Relaxed surfaces of RhNi2Y3Sb3 (I-4m2)

Miller indices refer to the conventional cell with roughly a = 4.5 Å, c = 19.2 Å. A slab's termination, or an adsorbate's site, needn't be the most stable one. Unless it was free, the lattice is the bulk crystal's, which may come from another functional.

A (001) slab (8 Ni, 4 Rh, 12 Sb and 12 Y atoms), relaxed in r2SCAN:
36
Lattice="6.3944 0 0 0 6.3944 0 0 0 34.5509" pbc="T T F"
Rh 0 0 7.984
Y 1.632 1.632 9.293
Sb 4.802 1.593 9.335
Sb 1.593 4.802 9.335
Y 4.762 4.762 9.293
Ni 3.197 0 10.874
Ni 0 3.197 10.874
Sb 1.604 1.604 12.455
Y 4.8 1.594 12.479
Y 1.594 4.8 12.479
Sb 4.79 4.79 12.455
Ni 0 0 14.024
Ni 3.197 3.197 14.018
Y 1.598 1.598 15.631
Sb 4.796 1.599 15.627
Sb 1.599 4.796 15.627
Y 4.796 4.796 15.631
Rh 3.197 0 17.275
Rh 0 3.197 17.275
Sb 1.599 1.599 18.924
Y 4.796 1.599 18.92
Y 1.599 4.796 18.92
Sb 4.796 4.796 18.924
Ni 0 0 20.533
Ni 3.197 3.197 20.527
Y 1.603 1.603 22.072
Sb 4.801 1.593 22.096
Sb 1.593 4.801 22.096
Y 4.791 4.791 22.072
Ni 3.197 0 23.677
Ni 0 3.197 23.677
Sb 1.605 1.605 25.216
Sb 4.79 4.79 25.216
Y 4.83 1.565 25.258
Y 1.565 4.83 25.258
Rh 3.197 3.197 26.567

A (001) slab (4 Ni, 2 Rh, 6 Sb and 6 Y atoms), relaxed in r2SCAN with the first 9 atoms held:
18
Lattice="4.5215 0 0 0 4.5215 0 0 0 32.9099" pbc="T T F"
Ni 0 0 12.394
Sb 2.261 0 13.978
Y 0 2.261 13.993
Rh 2.261 2.261 15.634
Y 2.261 0 17.275
Sb 0 2.261 17.291
Ni 0 0 18.875
Sb 2.261 0 20.447
Y 0 2.261 20.447
Sb 2.261 0 7.678
Y 0 2.261 7.697
Ni 2.261 2.261 9.256
Y 2.261 0 10.836
Sb 0 2.261 10.828
Ni 2.261 2.261 22.032
Y 2.261 0 23.603
Sb 0 2.261 23.609
Rh 0 0 24.993

A (110) slab (16 Ni, 8 Rh, 24 Sb and 24 Y atoms), relaxed in r2SCAN:
72
Lattice="6.3944 0 0 0 19.2509 0 0 0 28.0887" pbc="T T F"
Rh 0 0 7.903
Ni 6.391 6.373 8.129
Ni 0.003 12.878 8.129
Y 1.641 1.675 9.225
Sb 4.803 7.952 9.219
Sb 1.591 11.299 9.219
Y 4.753 17.576 9.225
Sb 4.862 1.589 9.298
Y 4.734 4.742 9.293
Sb 1.581 4.827 9.284
Y 1.682 8.068 9.259
Y 4.713 11.183 9.259
Sb 4.813 14.424 9.284
Y 1.66 14.509 9.293
Sb 1.532 17.662 9.298
Rh 3.197 0 10.81
Ni 6.381 3.207 10.847
Rh 0 9.625 10.814
Ni 0.013 16.044 10.847
Ni 3.189 6.381 10.853
Ni 3.206 12.87 10.853
Sb 1.596 1.646 12.44
Sb 1.6 7.984 12.434
Y 4.801 7.982 12.436
Y 1.593 11.269 12.436
Sb 4.794 11.267 12.434
Sb 4.798 17.605 12.44
Y 4.785 1.635 12.471
Y 1.585 4.812 12.457
Sb 4.783 4.805 12.45
Sb 1.611 14.446 12.45
Y 4.81 14.439 12.457
Y 1.609 17.616 12.471
Ni 3.189 3.247 14.049
Ni 6.386 6.378 14.04
Rh 3.197 9.625 14.025
Ni 0.008 12.873 14.04
Ni 3.206 16.003 14.049
Rh 0 0 14.064
Sb 1.586 4.821 15.638
Y 4.782 4.814 15.632
Y 1.588 7.99 15.618
Sb 4.793 7.979 15.649
Sb 1.601 11.272 15.649
Y 4.806 11.261 15.618
Y 1.612 14.437 15.632
Sb 4.808 14.43 15.638
Y 1.604 1.644 15.652
Sb 4.797 1.641 15.655
Sb 1.597 17.61 15.655
Y 4.79 17.607 15.652
Ni 6.386 3.245 17.236
Ni 3.184 6.419 17.241
Ni 3.21 12.832 17.241
Ni 0.009 16.006 17.236
Rh 3.197 0 17.275
Rh 0 9.625 17.279
Y 4.879 1.558 18.829
Sb 4.778 4.798 18.805
Y 1.537 4.883 18.796
Sb 1.665 8.036 18.791
Sb 4.729 11.214 18.791
Y 4.857 14.367 18.796
Sb 1.616 14.453 18.805
Y 1.516 17.693 18.829
Sb 1.606 1.674 18.87
Y 4.838 7.95 18.864
Y 1.556 11.301 18.864
Sb 4.788 17.577 18.87
Ni 3.194 3.252 19.96
Ni 3.2 15.999 19.96
Rh 3.197 9.625 20.185

A (116) slab (10 Ni, 5 Rh, 15 Sb and 15 Y atoms), relaxed in r2SCAN:
45
Lattice="6.3944 0 0 0 13.5885 0 0 0 24.4332" pbc="T T F"
Y 1.506 0.06 7.638
Y 1.567 4.59 7.744
Sb 4.755 4.704 7.657
Sb 4.731 9.082 7.654
Sb 4.619 13.537 7.651
Rh 3.294 2.337 7.803
Y 1.555 9.093 7.751
Ni 3.229 11.367 7.896
Ni 3.247 6.856 7.959
Rh 0.054 0.072 9.86
Y 4.82 2.377 9.947
Ni 0.088 4.612 9.944
Ni 0.069 9.071 9.934
Sb 1.59 11.348 9.909
Sb 1.626 2.34 9.95
Sb 1.596 6.845 9.961
Y 4.813 6.856 10.002
Y 4.809 11.318 9.959
Y 1.595 0.084 12.215
Sb 4.792 0.095 12.2
Ni 3.187 2.347 12.194
Y 1.624 4.585 12.217
Sb 4.819 4.585 12.217
Ni 3.187 6.824 12.239
Y 1.595 9.087 12.219
Sb 4.792 9.076 12.233
Rh 3.16 11.38 12.217
Y 4.813 2.315 14.431
Ni 0.069 0.1 14.499
Sb 1.596 2.326 14.472
Ni 0.088 4.559 14.489
Sb 1.626 6.831 14.483
Y 4.82 6.794 14.487
Sb 1.59 11.411 14.524
Y 4.809 11.441 14.474
Rh 0.054 9.099 14.574
Ni 3.247 2.315 16.474
Ni 3.229 11.393 16.538
Rh 3.294 6.834 16.63
Y 1.555 0.078 16.683
Y 1.567 4.581 16.689
Sb 4.731 0.089 16.78
Sb 4.755 4.467 16.776
Y 1.506 9.111 16.796
Sb 4.619 9.222 16.782

A (100) slab (10 Ni, 5 Rh, 15 Sb and 15 Y atoms), relaxed in r2SCAN:
45
Lattice="4.5215 0 0 0 19.2509 0 0 0 24.343" pbc="T T F"
Y 2.261 1.7 7.644
Sb 2.261 4.891 7.619
Sb 2.261 11.371 7.583
Sb 2.261 17.688 7.594
Y 2.261 8.052 7.657
Y 2.261 14.48 7.703
Rh 0 19.187 7.765
Ni 0 6.34 7.886
Ni 0 12.821 7.873
Sb 0 1.61 9.885
Ni 2.261 3.15 9.874
Y 0 4.773 9.92
Sb 0 7.978 9.898
Rh 2.261 9.546 9.87
Y 0 11.25 9.921
Sb 0 14.458 9.909
Ni 2.261 15.979 9.885
Y 0 17.621 9.907
Rh 0 0.028 12.171
Y 2.261 1.625 12.171
Sb 2.261 4.789 12.171
Ni 0 6.376 12.171
Y 2.261 7.964 12.171
Sb 2.261 11.277 12.171
Ni 0 12.885 12.171
Y 2.261 14.44 12.171
Sb 2.261 17.599 12.171
Y 0 4.773 14.423
Sb 0 7.978 14.445
Y 0 11.25 14.422
Sb 0 14.458 14.434
Y 0 17.621 14.436
Sb 0 1.61 14.458
Ni 2.261 3.15 14.469
Rh 2.261 9.546 14.473
Ni 2.261 15.979 14.458
Ni 0 6.34 16.457
Ni 0 12.821 16.47
Y 2.261 14.48 16.64
Rh 0 19.187 16.578
Y 2.261 1.7 16.699
Sb 2.261 4.891 16.724
Y 2.261 8.052 16.686
Sb 2.261 17.688 16.749
Sb 2.261 11.371 16.76
